Relaxed structures: Cmcm TiSi2(010) on F-43m NiMnSb(111)

6 cells of TiSi2(010) on 5 of NiMnSb(111), with [001] along [2-1-1]; the film is strained by +0.8% and −1.9% in the plane and +0.5% along its normal. The learned potential PET-MAD placed the film on the substrate, for up to three pairs of terminations. DFT then relaxed up to 6 Å on each side of the interface, with the rest of the substrate held and the rest of the film rigid, and the same atoms of each slab alone.

The interface (20 Mn, 20 Ni, 20 Sb, 48 Si and 24 Ti atoms), relaxed in r2SCAN+rVV10:
132
Lattice="0 7.185 0 -10.3707 -3.5925 0 0 0 40.32" pbc="T T F"
Sb -6.222 -1.198 7.217
Sb -8.296 2.395 7.217
Sb -4.148 2.395 7.217
Sb 0 2.395 7.217
Sb -2.074 5.987 7.217
Ni -8.296 -2.395 8.064
Ni -6.222 1.198 8.064
Ni -2.074 1.197 8.064
Ni -4.148 4.79 8.064
Ni 0 4.79 8.064
Mn -8.296 0 8.911
Mn -4.148 0 8.911
Mn 0 0 8.911
Mn -6.222 3.592 8.911
Mn -2.074 3.592 8.911
Sb -8.296 -2.395 10.604
Sb -6.222 1.198 10.604
Sb -2.074 1.197 10.604
Sb -4.148 4.79 10.604
Sb 0 4.79 10.604
Ni -8.296 0 11.451
Ni -4.148 0 11.451
Ni 0 0 11.451
Ni -6.222 3.592 11.451
Ni -2.074 3.592 11.451
Mn -6.222 -1.198 12.297
Mn -8.296 2.395 12.297
Mn -4.148 2.395 12.297
Mn 0 2.395 12.297
Mn -2.074 5.987 12.297
Sb -8.296 0 13.991
Sb -4.148 0 13.991
Sb 0 0 13.991
Sb -6.222 3.592 13.991
Sb -2.074 3.592 13.991
Ni -10.364 -1.196 14.835
Ni -6.223 -1.206 14.826
Ni -8.299 2.398 14.837
Ni -4.148 2.397 14.825
Ni -2.072 5.978 14.82
Mn -6.224 1.196 15.628
Mn -2.066 1.197 15.614
Mn -8.295 -2.401 15.678
Mn -10.361 1.191 15.674
Mn -4.146 4.786 15.66
Sb -2.064 5.983 17.348
Sb -10.335 -1.194 17.384
Sb -6.214 -1.202 17.36
Sb -8.309 2.401 17.387
Sb -4.142 2.387 17.366
Ni -6.228 1.186 18.131
Ni -2.046 1.188 18.104
Ni -10.362 1.2 18.246
Ni -4.136 4.803 18.206
Ni -8.28 -2.396 18.261
Mn -6.174 3.634 19.118
Mn -2.082 3.65 19.105
Mn -4.124 -0.064 19.192
Mn -8.291 -0.019 19.222
Mn -10.366 3.556 19.229
Si -6.418 1.375 20.311
Si -1.853 1.383 20.272
Si -7.933 -2.331 20.541
Si -4.105 4.794 20.531
Si -0.272 4.83 20.542
Si -4.103 1.309 21.369
Ti -5.762 -0.621 21.822
Ti -2.402 -0.622 21.806
Ti -9.27 -0.541 21.878
Ti -9.224 3.021 21.869
Ti -5.757 3.204 21.907
Ti -2.422 3.204 21.897
Si -9.276 -2.33 23.772
Si -7.529 -0.524 23.79
Si -4.075 -0.525 23.826
Si -9.239 1.264 23.782
Si -5.797 1.277 23.795
Si -2.349 1.278 23.785
Si -7.531 3.069 23.815
Si -0.62 3.068 23.801
Si -5.812 4.89 23.826
Si -2.336 4.891 23.82
Si -0.616 6.661 23.774
Si -4.077 3.097 23.875
Ti -7.536 -2.315 25.827
Ti -7.526 1.273 25.825
Ti -4.072 1.271 25.819
Ti -0.619 1.272 25.818
Ti -0.61 4.87 25.821
Ti -4.072 4.878 25.852
Si -9.258 -0.52 26.424
Si -5.801 -0.52 26.424
Si -2.344 -0.52 26.424
Si -9.258 3.073 26.424
Si -5.801 3.073 26.424
Si -2.344 3.073 26.424
Si -9.258 -2.316 27.987
Si -9.258 1.276 27.987
Si -5.801 1.276 27.987
Si -2.344 1.276 27.987
Si -5.801 4.869 27.987
Si -2.344 4.869 27.987
Ti -7.529 -0.519 28.577
Ti -4.072 -0.519 28.577
Ti -7.529 3.073 28.577
Ti -4.072 3.073 28.577
Ti -0.615 3.073 28.577
Ti -0.615 6.666 28.577
Si -7.528 -2.313 30.565
Si -9.256 -0.516 30.606
Si -5.799 -0.516 30.606
Si -2.342 -0.516 30.606
Si -7.528 1.279 30.565
Si -4.071 1.279 30.565
Si -0.614 1.279 30.565
Si -9.256 3.076 30.606
Si -5.799 3.076 30.606
Si -2.342 3.076 30.606
Si -4.071 4.872 30.565
Si -0.614 4.872 30.565
Ti -9.257 -2.316 32.55
Ti -9.257 1.276 32.55
Ti -5.8 1.276 32.55
Ti -2.344 1.276 32.55
Ti -5.8 4.869 32.55
Ti -2.344 4.869 32.55
Si -7.528 -0.521 33.158
Si -4.071 -0.521 33.158
Si -7.528 3.072 33.158
Si -4.071 3.072 33.158
Si -0.614 3.072 33.158
Si -0.614 6.664 33.158

The strained slab of Cmcm TiSi2(010) alone (48 Si and 24 Ti atoms), relaxed in r2SCAN+rVV10:
72
Lattice="0 7.185 0 -10.3707 -3.5925 0 0 0 25.6" pbc="T T F"
Si -7.513 -2.32 6.945
Si -7.514 1.272 6.945
Si -4.057 1.272 6.945
Si -0.6 1.272 6.945
Si -4.057 4.865 6.945
Si -0.6 4.865 6.945
Ti -9.242 -0.524 7.443
Ti -5.785 -0.524 7.443
Ti -2.328 -0.524 7.443
Ti -9.242 3.069 7.443
Ti -5.785 3.069 7.443
Ti -2.328 3.069 7.443
Si -9.242 -2.32 9.399
Si -7.513 -0.524 9.424
Si -4.057 -0.524 9.424
Si -9.242 1.272 9.399
Si -5.785 1.272 9.399
Si -2.328 1.272 9.399
Si -7.513 3.068 9.424
Si -4.057 3.068 9.424
Si -0.6 3.069 9.424
Si -5.785 4.865 9.399
Si -2.328 4.865 9.399
Si -0.6 6.661 9.424
Ti -7.514 -2.32 11.403
Ti -7.514 1.272 11.403
Ti -4.057 1.272 11.403
Ti -0.6 1.272 11.403
Ti -4.057 4.865 11.403
Ti -0.6 4.865 11.403
Si -9.242 -0.524 12.022
Si -5.785 -0.524 12.022
Si -2.329 -0.524 12.022
Si -9.242 3.068 12.022
Si -5.785 3.068 12.022
Si -2.329 3.068 12.022
Si -9.242 -2.32 13.586
Si -9.242 1.272 13.586
Si -5.785 1.272 13.586
Si -2.328 1.272 13.586
Si -5.785 4.865 13.586
Si -2.328 4.865 13.586
Ti -7.513 -0.524 14.175
Ti -4.057 -0.524 14.175
Ti -7.513 3.069 14.175
Ti -4.057 3.069 14.175
Ti -0.6 3.069 14.175
Ti -0.6 6.661 14.175
Si -7.512 -2.317 16.164
Si -9.241 -0.521 16.205
Si -5.784 -0.52 16.205
Si -2.327 -0.52 16.205
Si -7.512 1.275 16.164
Si -4.055 1.275 16.164
Si -0.598 1.275 16.164
Si -9.241 3.072 16.205
Si -5.784 3.072 16.205
Si -2.327 3.072 16.205
Si -4.055 4.868 16.164
Si -0.598 4.867 16.164
Ti -9.242 -2.321 18.149
Ti -9.242 1.272 18.149
Ti -5.785 1.272 18.149
Ti -2.328 1.272 18.149
Ti -5.785 4.864 18.149
Ti -2.328 4.865 18.149
Si -7.513 -0.525 18.757
Si -4.056 -0.525 18.757
Si -7.513 3.067 18.757
Si -4.056 3.067 18.757
Si -0.599 3.067 18.757
Si -0.599 6.66 18.757

The interface (20 Mn, 20 Ni, 20 Sb, 48 Si and 24 Ti atoms), relaxed in r2SCAN+rVV10:
132
Lattice="0 7.185 0 -10.3707 -3.5925 0 0 0 38.4" pbc="T T F"
Sb -6.222 -1.198 6.591
Sb -8.296 2.395 6.591
Sb -4.148 2.395 6.591
Sb 0 2.395 6.591
Sb -2.074 5.987 6.591
Ni -8.296 -2.395 7.438
Ni -6.222 1.198 7.438
Ni -2.074 1.197 7.438
Ni -4.148 4.79 7.438
Ni 0 4.79 7.438
Mn -8.296 0 8.284
Mn -4.148 0 8.284
Mn 0 0 8.284
Mn -6.222 3.592 8.284
Mn -2.074 3.592 8.284
Sb -8.296 -2.395 9.978
Sb -6.222 1.198 9.978
Sb -2.074 1.197 9.978
Sb -4.148 4.79 9.978
Sb 0 4.79 9.978
Ni -8.296 0 10.825
Ni -4.148 0 10.825
Ni 0 0 10.825
Ni -6.222 3.592 10.825
Ni -2.074 3.592 10.825
Mn -6.222 -1.198 11.671
Mn -8.296 2.395 11.671
Mn -4.148 2.395 11.671
Mn 0 2.395 11.671
Mn -2.074 5.987 11.671
Sb -8.296 0 13.365
Sb -4.148 0 13.365
Sb 0 0 13.365
Sb -6.222 3.592 13.365
Sb -2.074 3.592 13.365
Ni -10.37 -1.212 14.249
Ni -6.223 -1.212 14.249
Ni -8.296 2.398 14.203
Ni -4.129 2.392 14.263
Ni -2.093 5.986 14.263
Mn -6.207 1.187 15.037
Mn -0.013 4.78 15.038
Mn -8.297 -2.401 15.108
Mn -2.064 1.18 15.128
Mn -4.158 4.773 15.126
Sb -8.295 2.38 16.722
Sb -10.349 -1.233 16.83
Sb -6.24 -1.232 16.829
Sb -4.087 2.378 16.848
Sb -2.132 5.97 16.848
Ni -10.34 1.182 17.554
Ni -6.248 1.183 17.551
Ni -8.293 -2.399 17.813
Ni -2.077 1.176 17.855
Ni -4.141 4.77 17.855
Mn -6.175 3.475 18.298
Mn -0.042 7.066 18.296
Mn -4.315 0.026 18.452
Mn -8.292 0.084 18.451
Mn -1.904 3.618 18.453
Si -8.296 3.578 19.791
Ti -10.052 -1.726 20.115
Ti -6.539 -1.727 20.118
Ti -3.123 1.78 20.249
Ti -3.097 5.371 20.248
Ti -10.012 1.711 20.27
Ti -6.579 1.71 20.27
Si -1.336 -0.016 20.651
Si -4.884 3.577 20.651
Si -8.296 -0.04 20.891
Si -4.804 -0.026 20.852
Si -1.416 3.566 20.852
Si -8.296 -2.067 22.05
Si -8.296 1.872 22.244
Si -1.374 1.722 22.318
Si -4.846 5.313 22.317
Si -4.84 1.778 22.351
Si -1.38 5.371 22.351
Ti -10.003 -0.07 22.97
Ti -6.588 -0.07 22.97
Ti -3.113 -0.053 22.994
Ti -10.054 3.54 23.017
Ti -6.537 3.54 23.016
Ti -3.106 3.54 22.994
Si -10.015 -1.858 24.955
Si -6.575 -1.858 24.955
Si -8.295 -0.069 24.979
Si -4.845 -0.063 24.993
Si -1.377 -0.06 25.004
Si -10.018 1.731 24.961
Si -6.573 1.731 24.961
Si -3.108 1.735 24.967
Si -8.296 3.53 24.995
Si -4.843 3.532 25.004
Si -1.375 3.529 24.993
Si -3.111 5.328 24.966
Ti -8.295 -1.859 26.963
Ti -8.295 1.734 26.963
Ti -4.838 1.734 26.963
Ti -1.381 1.734 26.963
Ti -4.838 5.326 26.963
Ti -1.381 5.326 26.963
Si -10.024 -0.063 27.598
Si -6.567 -0.063 27.598
Si -3.111 -0.063 27.598
Si -10.024 3.53 27.598
Si -6.567 3.53 27.598
Si -3.111 3.53 27.598
Si -10.026 -1.857 29.196
Si -6.569 -1.857 29.196
Si -10.026 1.735 29.196
Si -6.569 1.735 29.196
Si -3.112 1.735 29.196
Si -3.112 5.328 29.196
Ti -8.297 -0.061 29.713
Ti -4.84 -0.061 29.713
Ti -1.383 -0.061 29.713
Ti -8.297 3.531 29.713
Ti -4.84 3.531 29.713
Ti -1.383 3.531 29.713
Si -8.297 -1.851 31.728
Si -8.297 1.741 31.728
Si -4.84 1.741 31.728
Si -1.383 1.741 31.728
Si -4.84 5.334 31.728
Si -1.383 5.334 31.728
Si -10.028 -0.06 31.752
Si -6.571 -0.06 31.752
Si -3.114 -0.06 31.752
Si -10.028 3.533 31.752
Si -6.571 3.533 31.752
Si -3.114 3.533 31.752

The strained slab of Cmcm TiSi2(010) alone (48 Si and 24 Ti atoms), relaxed in r2SCAN+rVV10:
72
Lattice="0 7.185 0 -10.3707 -3.5925 0 0 0 25.6" pbc="T T F"
Ti -10.025 -1.871 7.088
Ti -6.568 -1.872 7.087
Ti -10.024 1.721 7.087
Ti -6.568 1.721 7.088
Ti -3.111 1.721 7.087
Si -1.383 3.517 7.149
Ti -3.111 5.313 7.087
Si -4.84 -0.075 7.151
Si -8.296 3.517 7.153
Si -8.296 -0.076 7.398
Si -1.382 -0.076 7.396
Si -4.839 3.517 7.397
Si -8.295 -1.914 9.016
Si -4.838 1.679 9.015
Si -8.297 1.763 9.016
Si -1.384 1.763 9.014
Si -1.381 5.271 9.014
Si -4.84 5.355 9.015
Ti -10.002 -0.077 9.727
Ti -6.59 -0.075 9.727
Ti -3.088 -0.077 9.727
Ti -10.047 3.517 9.727
Ti -6.545 3.516 9.727
Ti -3.133 3.517 9.727
Si -10.024 -1.872 11.688
Si -6.567 -1.872 11.688
Si -8.296 -0.075 11.729
Si -4.839 -0.075 11.726
Si -1.382 -0.076 11.729
Si -10.024 1.721 11.688
Si -6.567 1.721 11.688
Si -3.11 1.721 11.688
Si -8.296 3.517 11.726
Si -4.839 3.517 11.729
Si -1.382 3.517 11.726
Si -3.11 5.313 11.688
Ti -8.296 -1.872 13.69
Ti -8.296 1.72 13.69
Ti -4.839 1.72 13.69
Ti -1.382 1.72 13.69
Ti -4.839 5.313 13.69
Ti -1.382 5.313 13.69
Si -10.024 -0.076 14.325
Si -6.568 -0.076 14.325
Si -3.111 -0.076 14.325
Si -10.024 3.516 14.325
Si -6.568 3.516 14.325
Si -3.111 3.516 14.325
Si -10.026 -1.87 15.923
Si -6.569 -1.87 15.923
Si -10.026 1.722 15.923
Si -6.569 1.722 15.923
Si -3.113 1.722 15.923
Si -3.113 5.315 15.923
Ti -8.297 -0.075 16.44
Ti -4.841 -0.075 16.44
Ti -1.384 -0.075 16.44
Ti -8.297 3.518 16.44
Ti -4.841 3.518 16.44
Ti -1.384 3.518 16.44
Si -8.297 -1.865 18.455
Si -10.028 -0.073 18.479
Si -6.571 -0.073 18.479
Si -3.114 -0.073 18.479
Si -8.297 1.728 18.455
Si -4.84 1.728 18.455
Si -1.383 1.728 18.455
Si -10.028 3.52 18.479
Si -6.571 3.52 18.479
Si -3.114 3.52 18.479
Si -4.84 5.321 18.455
Si -1.383 5.321 18.455

The interface (20 Mn, 20 Ni, 20 Sb, 48 Si and 24 Ti atoms), relaxed in r2SCAN+rVV10:
132
Lattice="0 7.185 0 -10.3707 -3.5925 0 0 0 38.4" pbc="T T F"
Sb -6.222 -1.198 6.583
Sb -8.296 2.395 6.583
Sb -4.148 2.395 6.583
Sb 0 2.395 6.583
Sb -2.074 5.987 6.583
Ni -8.296 -2.395 7.43
Ni -6.222 1.198 7.43
Ni -2.074 1.197 7.43
Ni -4.148 4.79 7.43
Ni 0 4.79 7.43
Mn -8.296 0 8.277
Mn -4.148 0 8.277
Mn 0 0 8.277
Mn -6.222 3.592 8.277
Mn -2.074 3.592 8.277
Sb -8.296 -2.395 9.97
Sb -6.222 1.198 9.97
Sb -2.074 1.197 9.97
Sb -4.148 4.79 9.97
Sb 0 4.79 9.97
Ni -8.296 0 10.817
Ni -4.148 0 10.817
Ni 0 0 10.817
Ni -6.222 3.592 10.817
Ni -2.074 3.592 10.817
Mn -6.222 -1.198 11.664
Mn -8.296 2.395 11.664
Mn -4.148 2.395 11.664
Mn 0 2.395 11.664
Mn -2.074 5.987 11.664
Sb -8.296 0 13.357
Sb -4.148 0 13.357
Sb 0 0 13.357
Sb -6.222 3.592 13.357
Sb -2.074 3.592 13.357
Ni -6.222 -1.19 14.195
Ni -8.307 2.391 14.23
Ni -4.136 2.391 14.231
Ni 0.001 2.4 14.224
Ni -2.075 5.993 14.225
Mn -8.301 -2.405 15.065
Mn -6.22 1.227 15.06
Mn -2.066 1.202 15.106
Mn -4.143 4.78 15.065
Mn -0.006 4.796 15.103
Sb -6.22 -1.168 16.701
Sb -10.338 -1.196 16.765
Sb -8.333 2.364 16.793
Sb -4.106 2.364 16.796
Sb -2.103 5.987 16.767
Ni -6.22 1.2 17.621
Ni -8.287 -2.356 17.67
Ni -4.152 4.826 17.672
Ni -10.364 1.154 17.82
Ni -2.077 1.151 17.828
Mn -6.221 3.619 18.145
Mn -2.009 3.548 18.318
Mn -0.051 7.144 18.311
Mn -8.131 -0.005 18.529
Mn -4.311 -0.006 18.53
Si -7.964 -2.019 19.989
Si -4.476 5.166 19.991
Si -1.115 1.672 20.096
Si -0.955 5.262 20.096
Si -6.221 -0.156 20.233
Si -9.727 -0.145 20.295
Si -2.711 -0.144 20.296
Si -7.929 1.633 20.32
Si -4.509 1.632 20.323
Si -9.597 3.397 20.496
Si -6.219 3.362 20.49
Si -2.846 3.398 20.495
Ti -6.219 -1.989 22.249
Ti -9.685 -1.973 22.274
Ti -9.699 1.571 22.33
Ti -6.219 1.569 22.348
Ti -2.739 1.571 22.333
Ti -2.754 5.212 22.273
Si -7.953 -0.208 22.863
Si -4.485 -0.207 22.863
Si -1.018 -0.202 22.913
Si -7.955 3.388 22.927
Si -4.484 3.388 22.928
Si -1.05 3.391 22.913
Si -7.945 -1.995 24.477
Si -7.95 1.58 24.486
Si -4.489 1.58 24.487
Si -1.03 1.591 24.495
Si -4.493 5.191 24.476
Si -1.038 5.183 24.495
Ti -9.676 -0.208 25.08
Ti -6.219 -0.208 25.08
Ti -2.762 -0.208 25.08
Ti -9.676 3.385 25.08
Ti -6.219 3.385 25.08
Ti -2.762 3.385 25.08
Si -9.676 -2.004 27.06
Si -6.219 -2.004 27.06
Si -7.948 -0.208 27.076
Si -4.491 -0.208 27.076
Si -1.034 -0.208 27.076
Si -9.676 1.589 27.06
Si -6.219 1.589 27.06
Si -2.762 1.589 27.06
Si -7.948 3.385 27.076
Si -4.491 3.385 27.076
Si -1.034 3.385 27.076
Si -2.762 5.181 27.06
Ti -7.947 -2.006 29.027
Ti -7.947 1.586 29.027
Ti -4.49 1.586 29.027
Ti -1.033 1.586 29.027
Ti -4.49 5.179 29.027
Ti -1.033 5.179 29.027
Si -9.677 -0.21 29.712
Si -6.22 -0.209 29.712
Si -2.763 -0.209 29.712
Si -9.677 3.383 29.712
Si -6.22 3.383 29.712
Si -2.763 3.383 29.712
Si -9.679 -2.004 31.429
Si -6.222 -2.004 31.429
Si -9.679 1.588 31.429
Si -6.222 1.588 31.429
Si -2.765 1.588 31.429
Si -2.765 5.181 31.429
Ti -7.95 -0.208 31.643
Ti -4.493 -0.208 31.643
Ti -1.036 -0.208 31.643
Ti -7.95 3.384 31.643
Ti -4.493 3.384 31.643
Ti -1.036 3.384 31.643

The strained slab of Cmcm TiSi2(010) alone (48 Si and 24 Ti atoms), relaxed in r2SCAN+rVV10:
72
Lattice="0 7.185 0 -10.3707 -3.5925 0 0 0 25.6" pbc="T T F"
Si -7.942 -1.988 7.025
Si -7.942 1.603 7.025
Si -4.485 1.603 7.025
Si -1.028 1.603 7.025
Si -4.485 5.197 7.025
Si -1.028 5.196 7.025
Si -9.671 -0.192 7.093
Si -6.213 -0.192 7.093
Si -2.756 -0.192 7.093
Si -9.671 3.401 7.093
Si -6.213 3.401 7.093
Si -2.757 3.401 7.093
Ti -9.671 -1.988 9.16
Ti -6.213 -1.988 9.161
Ti -9.671 1.604 9.161
Ti -6.213 1.604 9.16
Ti -2.757 1.604 9.161
Ti -2.757 5.197 9.161
Si -7.942 -0.192 9.637
Si -4.485 -0.192 9.637
Si -1.028 -0.192 9.637
Si -7.942 3.401 9.637
Si -4.485 3.401 9.637
Si -1.028 3.401 9.637
Si -7.942 -1.988 11.268
Si -7.942 1.604 11.268
Si -4.485 1.604 11.268
Si -1.028 1.604 11.268
Si -4.485 5.197 11.268
Si -1.028 5.197 11.268
Ti -9.671 -0.192 11.911
Ti -6.214 -0.192 11.911
Ti -2.757 -0.192 11.911
Ti -9.671 3.401 11.911
Ti -6.214 3.401 11.911
Ti -2.757 3.401 11.911
Si -9.671 -1.988 13.891
Si -6.214 -1.988 13.891
Si -7.942 -0.192 13.907
Si -4.485 -0.192 13.907
Si -1.028 -0.192 13.907
Si -9.671 1.604 13.891
Si -6.214 1.604 13.891
Si -2.757 1.604 13.891
Si -7.942 3.401 13.907
Si -4.485 3.401 13.907
Si -1.028 3.401 13.907
Si -2.757 5.197 13.891
Ti -7.942 -1.991 15.858
Ti -7.942 1.602 15.858
Ti -4.485 1.602 15.858
Ti -1.028 1.602 15.858
Ti -4.485 5.195 15.858
Ti -1.028 5.194 15.858
Si -9.671 -0.194 16.543
Si -6.214 -0.194 16.543
Si -2.757 -0.194 16.543
Si -9.671 3.399 16.543
Si -6.214 3.399 16.543
Si -2.757 3.399 16.543
Si -9.674 -1.988 18.26
Si -6.217 -1.988 18.26
Si -9.674 1.604 18.26
Si -6.217 1.604 18.26
Si -2.76 1.604 18.26
Si -2.76 5.197 18.26
Ti -7.945 -0.193 18.474
Ti -4.488 -0.193 18.474
Ti -1.031 -0.193 18.474
Ti -7.945 3.4 18.474
Ti -4.488 3.4 18.474
Ti -1.031 3.4 18.474
